Relaxed structures from a DFT study of these cases:
- the reaction Si* + F* + HNMe2(g) → Si(NMe2)* + HF(g) at a top Si atom (originally bonded to 3 O and 1 F) on amorphous SiO2 with 4.1 F per nm²
- the reaction Si* + F* + Ga(NMe2)3(g) → Si(NMe2)* + GaF(NMe2)2(g) at a top Si atom (originally bonded to 3 O and 1 F) on amorphous SiO2 with 4.1 F per nm²
- a top Si atom (originally bonded to 3 O and 1 F) carrying 1 NMe2 (the surface has 1 F fewer) on amorphous SiO2 with 4.1 F per nm²

They can include metastable forms and reference structures, such as a clean host or a free molecule. Learned potentials proposed many of the starting structures, and made any amorphous part.

A slab (C2F5H12NO54Si29), relaxed in r2SCAN+rVV10 with the first 43 atoms held:
103
Lattice="12.0481 0 0 -0.1842 12.0409 0 0 0 30" pbc="T T F"
H 6.495 8.504 6
H 1.397 2.37 6.221
H 5.891 4.253 6.189
H 11.44 11.547 6.235
O 0.269 11.591 6.618
O 0.771 2.226 6.933
O 8.161 3.645 7.092
H 10.633 4.226 7.212
Si 6.606 3.958 7.436
Si 6.571 8.685 7.449
Si 0.771 0.764 7.654
O 7.192 10.182 7.744
H 2.94 4.14 7.884
Si 9.444 3.98 8.027
O 5.941 2.668 8.148
O 7.549 7.546 8.092
O 5.076 8.57 8.086
O 2.237 0.405 8.21
O 6.488 5.182 8.481
O 9.145 0.083 8.704
O 11.695 0.874 8.784
O 9.067 5.368 8.81
O 3.884 10.753 8.875
O 9.703 2.679 8.951
Si 7.654 6.183 8.968
Si 7.948 10.878 9.001
Si 3.326 0.06 9.346
Si 10.2 1.178 9.301
Si 2.994 4.342 9.335
Si 4.285 9.267 9.312
Si 5.335 2.545 9.649
O 8.806 9.659 9.647
O 4.435 1.199 9.654
O 2.707 5.875 9.705
O 2.968 8.441 9.835
O 4.384 3.811 9.963
O 1.833 3.47 10.075
O 6.863 11.426 10.101
O 7.36 6.45 10.524
O 5.329 9.28 10.562
Si 2.962 7.071 10.73
O 2.308 11.819 10.685
O 6.532 2.605 10.753
O 10.301 1.105 10.918
Si 9.239 9.624 11.225
O 11.585 3.345 11.373
O 4.44 6.921 11.379
Si 1.151 3.3 11.522
O 8.935 3.237 11.631
O 9.223 8.068 11.609
O 10.678 10.268 11.572
Si 7.018 11.509 11.71
Si 10.34 2.449 11.844
O 1.751 7.085 11.802
Si 7.987 7.059 11.886
Si 5.259 8.246 11.857
Si 7.551 2.476 11.968
O 7.842 0.888 12.124
O 1.631 1.891 12.136
O 8.091 10.37 12.109
Si 2.112 0.347 12.16
O 1.551 4.54 12.481
O 6.696 7.846 12.485
O 5.61 11.35 12.476
O 11.464 6.133 12.723
O 0.691 11.511 12.732
Si 1.041 6.042 12.829
O 8.705 5.997 12.873
O 4.338 8.862 13.022
Si 11.347 10.735 12.988
O 3.431 0.299 13.107
O 10.46 2.082 13.406
O 7.021 2.945 13.422
Si 10.132 6.098 13.657
Si 4.673 11.868 13.707
O 10.254 11.588 13.832
O 11.645 9.411 13.863
O 1.527 6.379 14.321
O 5.678 0.976 14.489
Si 9.967 0.957 14.454
F 10.204 4.79 14.532
O 10.135 7.382 14.631
Si 4.119 9.132 14.594
Si 6.99 1.899 14.672
O 8.382 1.064 14.788
O 4.391 10.707 14.796
O 2.64 8.715 15.043
Si 11.103 8.577 15.136
F 5.174 8.322 15.437
Si 1.773 7.419 15.543
F 10.733 1.192 15.804
F 6.804 2.719 15.992
H 2.365 4.688 15.99
O 0.315 8.024 15.961
F 10.243 9.497 16.073
N 2.562 6.62 16.783
C 2.717 5.181 16.895
H 3.771 4.921 17.04
H 2.148 4.783 17.745
H 2.858 8.426 17.825
C 3.035 7.355 17.945
H 4.11 7.209 18.089
H 2.515 7.033 18.854
